Relaxed structures from a DFT study of these cases:
- rutile TiO2 with 1 Zr for Ti in 16 formula units; stress-free
- anatase TiO2 with 1 Zr for Ti in 16 formula units; stress-free
- α-PbO2-type TiO2 with 1 Zr for Ti in 16 formula units; stress-free
- brookite TiO2 with 1 Zr for Ti in 16 formula units; stress-free

They can include metastable forms, forms that only their symmetry keeps from distorting, and reference structures, such as a clean host or a free molecule. Many lattices were held, and may come from another functional. Learned potentials proposed many of the starting structures, and made any amorphous part.

A crystal, started in the rutile structure (Ti15ZrO32), relaxed in PBEsol with the lattice free:
{"group": "Fmm2", "cell": {"a": 13.018, "b": 13.052, "c": 11.847}, "sites": [["O", "8c", 0, 0.1505, 0.8741], ["O", "8c", 0, 0.1527, 0.6237], ["O", "8c", 0, 0.1527, 0.1247], ["O", "8c", 0, 0.1584, 0.3741], ["O", "8d", 0.098, 0, 0.7509], ["O", "8d", 0.0982, 0, 0.9973], ["O", "8d", 0.1003, 0, 0.239], ["O", "8d", 0.1004, 0, 0.5089], ["O", "16e", 0.1524, 0.2486, 0.999], ["O", "16e", 0.1524, 0.2487, 0.7493], ["O", "16e", 0.2473, 0.0975, 0.374], ["O", "16e", 0.2498, 0.0983, 0.6239], ["Ti", "4a", 0, 0, 0.1185], ["Ti", "4a", 0, 0, 0.6275], ["Ti", "4a", 0, 0, 0.8724], ["Ti", "8b", 0.25, 0.25, 0.1193], ["Ti", "8b", 0.25, 0.25, 0.3693], ["Ti", "8c", 0, 0.2463, 0.9973], ["Ti", "8c", 0, 0.247, 0.7458], ["Ti", "8d", 0.2496, 0, 0.2415], ["Ti", "8d", 0.2498, 0, 0.9929], ["Zr", "4a", 0, 0, 0.3735]]}

A crystal, started in the rutile structure (Ti15ZrO32), relaxed in r2SCAN+rVV10 with the lattice free:
{"group": "Fmmm", "cell": {"a": 11.887, "b": 12.997, "c": 13.026}, "sites": [["O", "8i", 0, 0, 0.1586], ["O", "8i", 0, 0, 0.3497], ["O", "16j", 0.25, 0.25, 0.0982], ["O", "16m", 0, 0.2471, 0.0974], ["O", "16n", 0.2495, 0, 0.1526], ["O", "16o", 0.1232, 0.0981, 0.5], ["O", "16o", 0.1349, 0.1004, 0], ["O", "32p", 0.1248, 0.1524, 0.2514], ["Ti", "4b", 0, 0, 0.5], ["Ti", "8c", 0, 0.25, 0.25], ["Ti", "8f", 0.25, 0.25, 0.25], ["Ti", "8g", 0.2455, 0, 0.5], ["Ti", "16n", 0.1257, 0, 0.2534], ["Ti", "16o", 0.1258, 0.2499, 0], ["Zr", "4a", 0, 0, 0]]}

A crystal, started in the rutile structure (Ti15ZrO32), relaxed in LDA with the lattice free:
{"group": "Fmmm", "cell": {"a": 11.761, "b": 12.905, "c": 12.931}, "sites": [["O", "8i", 0, 0, 0.1585], ["O", "8i", 0, 0, 0.3498], ["O", "16j", 0.25, 0.25, 0.0983], ["O", "16m", 0, 0.2472, 0.0976], ["O", "16n", 0.2492, 0, 0.1524], ["O", "16o", 0.1231, 0.0984, 0.5], ["O", "16o", 0.1352, 0.1006, 0], ["O", "32p", 0.1248, 0.1523, 0.2514], ["Ti", "4b", 0, 0, 0.5], ["Ti", "8c", 0, 0.25, 0.25], ["Ti", "8f", 0.25, 0.25, 0.25], ["Ti", "8g", 0.2454, 0, 0.5], ["Ti", "16n", 0.1257, 0, 0.2534], ["Ti", "16o", 0.1257, 0.25, 0], ["Zr", "4a", 0, 0, 0]]}

A crystal, started in the columbite structure (Ti15ZrO32), relaxed in PBEsol with the lattice free:
{"group": "C2", "cell": {"a": 9.137, "b": 11.017, "c": 9.795, "beta": 90.31}, "sites": [["O", "4c", 0.112, 0.9404, 0.6666], ["O", "4c", 0.1132, 0.5574, 0.9188], ["O", "4c", 0.1133, 0.0574, 0.9136], ["O", "4c", 0.1136, 0.9395, 0.1649], ["O", "4c", 0.1151, 0.0571, 0.416], ["O", "4c", 0.1151, 0.4377, 0.1647], ["O", "4c", 0.1156, 0.559, 0.4124], ["O", "4c", 0.1191, 0.4424, 0.6748], ["O", "4c", 0.1304, 0.6882, 0.6673], ["O", "4c", 0.1318, 0.1926, 0.6601], ["O", "4c", 0.1337, 0.8061, 0.918], ["O", "4c", 0.1354, 0.8084, 0.4152], ["O", "4c", 0.1358, 0.3066, 0.9155], ["O", "4c", 0.1373, 0.1876, 0.1639], ["O", "4c", 0.1381, 0.6887, 0.1656], ["O", "4c", 0.1483, 0.3009, 0.4067], ["Ti", "2a", 0, 0.4082, 0], ["Ti", "2a", 0, 0.9117, 0], ["Ti", "2b", 0, 0.9102, 0.5], ["Ti", "4c", 0.0001, 0.5863, 0.2454], ["Ti", "4c", 0.0006, 0.0884, 0.2523], ["Ti", "4c", 0.2445, 0.8366, 0.7544], ["Ti", "4c", 0.2468, 0.8354, 0.248], ["Ti", "4c", 0.2472, 0.6607, 0.503], ["Ti", "4c", 0.2484, 0.1591, 0.9995], ["Zr", "2b", 0, 0.4049, 0.5]]}

A crystal, started in the columbite structure (Ti15ZrO32), loosely relaxed in r2SCAN+rVV10 with the lattice free:
{"group": "C2", "cell": {"a": 9.135, "b": 11.019, "c": 9.808, "beta": 90.34}, "sites": [["O", "4c", 0.1123, 0.9409, 0.6664], ["O", "4c", 0.1135, 0.557, 0.9185], ["O", "4c", 0.1137, 0.057, 0.9133], ["O", "4c", 0.114, 0.94, 0.1646], ["O", "4c", 0.1155, 0.0568, 0.4158], ["O", "4c", 0.1155, 0.4379, 0.1644], ["O", "4c", 0.1162, 0.5584, 0.4122], ["O", "4c", 0.1195, 0.4428, 0.6745], ["O", "4c", 0.1297, 0.6886, 0.6671], ["O", "4c", 0.1312, 0.1934, 0.6595], ["O", "4c", 0.1332, 0.8058, 0.9178], ["O", "4c", 0.1352, 0.8081, 0.4151], ["O", "4c", 0.1355, 0.3062, 0.9153], ["O", "4c", 0.1371, 0.1879, 0.1635], ["O", "4c", 0.1379, 0.689, 0.1655], ["O", "4c", 0.1484, 0.3004, 0.406], ["Ti", "2a", 0, 0.4081, 0], ["Ti", "2a", 0, 0.9116, 0], ["Ti", "2b", 0, 0.9102, 0.5], ["Ti", "4c", 0.0002, 0.5863, 0.2455], ["Ti", "4c", 0.0008, 0.0888, 0.2524], ["Ti", "4c", 0.2443, 0.8367, 0.7546], ["Ti", "4c", 0.2468, 0.6605, 0.503], ["Ti", "4c", 0.2468, 0.8356, 0.2479], ["Ti", "4c", 0.2485, 0.1589, 0.9994], ["Zr", "2b", 0, 0.4038, 0.5]]}

A crystal, started in the columbite structure (Ti15ZrO32), loosely relaxed in LDA with the lattice free:
{"group": "C2", "cell": {"a": 9.071, "b": 10.906, "c": 9.726, "beta": 90.36}, "sites": [["O", "4c", 0.1118, 0.9409, 0.6668], ["O", "4c", 0.1131, 0.5569, 0.9191], ["O", "4c", 0.1132, 0.0571, 0.9136], ["O", "4c", 0.1134, 0.94, 0.1653], ["O", "4c", 0.115, 0.0568, 0.4162], ["O", "4c", 0.1151, 0.4379, 0.1647], ["O", "4c", 0.1155, 0.5586, 0.4123], ["O", "4c", 0.1192, 0.443, 0.6749], ["O", "4c", 0.1302, 0.6887, 0.6674], ["O", "4c", 0.1316, 0.1934, 0.6595], ["O", "4c", 0.1336, 0.8057, 0.9186], ["O", "4c", 0.1355, 0.8081, 0.4154], ["O", "4c", 0.1359, 0.3063, 0.9153], ["O", "4c", 0.1376, 0.1879, 0.1639], ["O", "4c", 0.1383, 0.6889, 0.1659], ["O", "4c", 0.1488, 0.3005, 0.4061], ["Ti", "2a", 0, 0.4087, 0], ["Ti", "2a", 0, 0.9127, 0], ["Ti", "2b", 0, 0.9109, 0.5], ["Ti", "4c", 0.0001, 0.5855, 0.2455], ["Ti", "4c", 0.0009, 0.0881, 0.2524], ["Ti", "4c", 0.244, 0.8361, 0.7549], ["Ti", "4c", 0.2466, 0.6611, 0.5031], ["Ti", "4c", 0.2469, 0.8347, 0.2483], ["Ti", "4c", 0.2486, 0.1597, 0.9993], ["Zr", "2b", 0, 0.404, 0.5]]}

A crystal, started in the brookite structure (32 O, 15 Ti and 1 Zr atoms), relaxed in PBEsol with the lattice free:
48
Lattice="0.0002 5.4474 5.1285 0.0091 5.4756 -5.1585 -9.2196 -0.0078 0.008" pbc="T T T"
Ti -1.177 4.95 -4.432
O -9.123 6.251 -4.183
O -4.482 6.326 -3.564
Ti -5.774 5.027 -3.361
O -2.1 4.873 -2.757
O -2.452 7.598 -2.767
O -6.779 3.403 -2.554
O -7.072 6.076 -2.386
Ti -1.174 3.245 -1.888
Ti -3.379 6.017 -1.891
Ti -1.184 8.733 -1.881
O -4.679 4.71 -1.717
O -9.112 1.918 -1.627
O -9.122 7.377 -1.63
O -0.065 4.648 -0.965
O -4.493 7.389 -0.96
O -4.401 1.889 -0.931
Zr -5.843 3.268 -0.758
Ti -8.037 5.996 -0.727
Ti -5.79 8.705 -0.736
O -2.445 0.576 -0.179
O -2.085 3.331 -0.2
O -2.481 6.048 -0.197
O -2.116 8.777 -0.217
O -7.098 7.609 0.144
O -6.701 10.337 0.112
O -7.151 2.062 0.244
O -6.73 4.919 0.228
Ti -3.387 2.242 0.706
Ti -1.176 4.934 0.682
Ti -3.416 7.682 0.69
O -9.114 6.255 0.926
O -4.687 9.017 0.91
O -4.64 3.567 0.981
O -0.088 3.533 1.622
O -4.496 6.283 1.628
O -0.12 8.968 1.589
Ti -8.032 7.659 1.82
Ti -8.043 2.205 1.904
Ti -5.763 4.973 1.902
O -2.089 4.851 2.368
O -2.465 7.582 2.359
O -6.725 3.335 2.755
O -7.062 6.102 2.775
Ti -3.377 5.964 3.284
O -4.68 4.648 3.512
O -0.093 4.631 4.192
Ti -8.059 5.963 4.433

A crystal, started in the brookite structure (32 O, 15 Ti and 1 Zr atoms), loosely relaxed in r2SCAN+rVV10 with the lattice free:
48
Lattice="0.0006 5.4483 5.1333 0.0088 5.4773 -5.1642 -9.2194 -0.0079 0.0073" pbc="T T T"
Ti -1.179 4.951 -4.435
O -9.126 6.257 -4.192
O -4.486 6.332 -3.564
Ti -5.775 5.028 -3.368
O -2.105 4.868 -2.762
O -2.449 7.594 -2.772
O -6.784 3.412 -2.558
O -7.068 6.086 -2.388
Ti -1.175 3.247 -1.888
Ti -3.381 6.017 -1.891
Ti -1.184 8.734 -1.883
O -4.675 4.706 -1.723
O -9.114 1.915 -1.632
O -9.126 7.374 -1.636
O -0.061 4.644 -0.963
O -4.497 7.385 -0.959
O -4.403 1.882 -0.928
Zr -5.843 3.264 -0.762
Ti -8.036 5.997 -0.729
Ti -5.788 8.708 -0.74
O -2.439 0.583 -0.18
O -2.088 3.338 -0.201
O -2.477 6.056 -0.199
O -2.12 8.786 -0.218
O -7.096 7.605 0.142
O -6.705 10.334 0.112
O -7.148 2.055 0.246
O -6.735 4.916 0.229
Ti -3.384 2.242 0.709
Ti -1.175 4.935 0.685
Ti -3.414 7.682 0.692
O -9.117 6.261 0.924
O -4.684 9.023 0.906
O -4.634 3.573 0.978
O -0.085 3.538 1.627
O -4.498 6.29 1.633
O -0.117 8.975 1.592
Ti -8.031 7.663 1.818
Ti -8.043 2.204 1.904
Ti -5.764 4.974 1.901
O -2.093 4.845 2.369
O -2.461 7.577 2.361
O -6.728 3.343 2.757
O -7.056 6.114 2.779
Ti -3.376 5.965 3.288
O -4.677 4.644 3.512
O -0.088 4.626 4.198
Ti -8.061 5.963 4.434

A crystal, started in the brookite structure (32 O, 15 Ti and 1 Zr atoms), loosely relaxed in LDA with the lattice free:
48
Lattice="-0.0001 5.3991 5.0894 0.0101 5.4281 -5.1204 -9.147 -0.0084 0.0092" pbc="T T T"
Ti -1.168 4.896 -4.396
O -9.049 6.196 -4.147
O -4.443 6.272 -3.54
Ti -5.726 4.974 -3.341
O -2.082 4.831 -2.732
O -2.431 7.532 -2.745
O -6.728 3.381 -2.544
O -7.014 6.025 -2.369
Ti -1.163 3.229 -1.872
Ti -3.354 5.975 -1.874
Ti -1.174 8.665 -1.865
O -4.641 4.67 -1.704
O -9.038 1.901 -1.61
O -9.051 7.312 -1.613
O -0.064 4.606 -0.96
O -4.456 7.322 -0.957
O -4.366 1.872 -0.928
Zr -5.799 3.242 -0.756
Ti -7.97 5.953 -0.723
Ti -5.742 8.637 -0.733
O -2.426 0.575 -0.172
O -2.07 3.303 -0.197
O -2.46 5.997 -0.191
O -2.101 8.702 -0.212
O -7.042 7.542 0.14
O -6.648 10.245 0.104
O -7.093 2.039 0.243
O -6.679 4.88 0.227
Ti -3.356 2.212 0.702
Ti -1.164 4.881 0.678
Ti -3.388 7.602 0.69
O -9.041 6.199 0.924
O -4.652 8.937 0.906
O -4.606 3.536 0.976
O -0.09 3.502 1.606
O -4.457 6.226 1.614
O -0.121 8.887 1.572
Ti -7.967 7.58 1.807
Ti -7.984 2.174 1.889
Ti -5.717 4.914 1.885
O -2.444 7.513 2.345
O -2.073 4.808 2.353
O -6.675 3.308 2.731
O -7.003 6.052 2.753
Ti -3.348 5.916 3.258
O -4.643 4.604 3.492
O -0.095 4.589 4.158
Ti -7.997 5.918 4.397
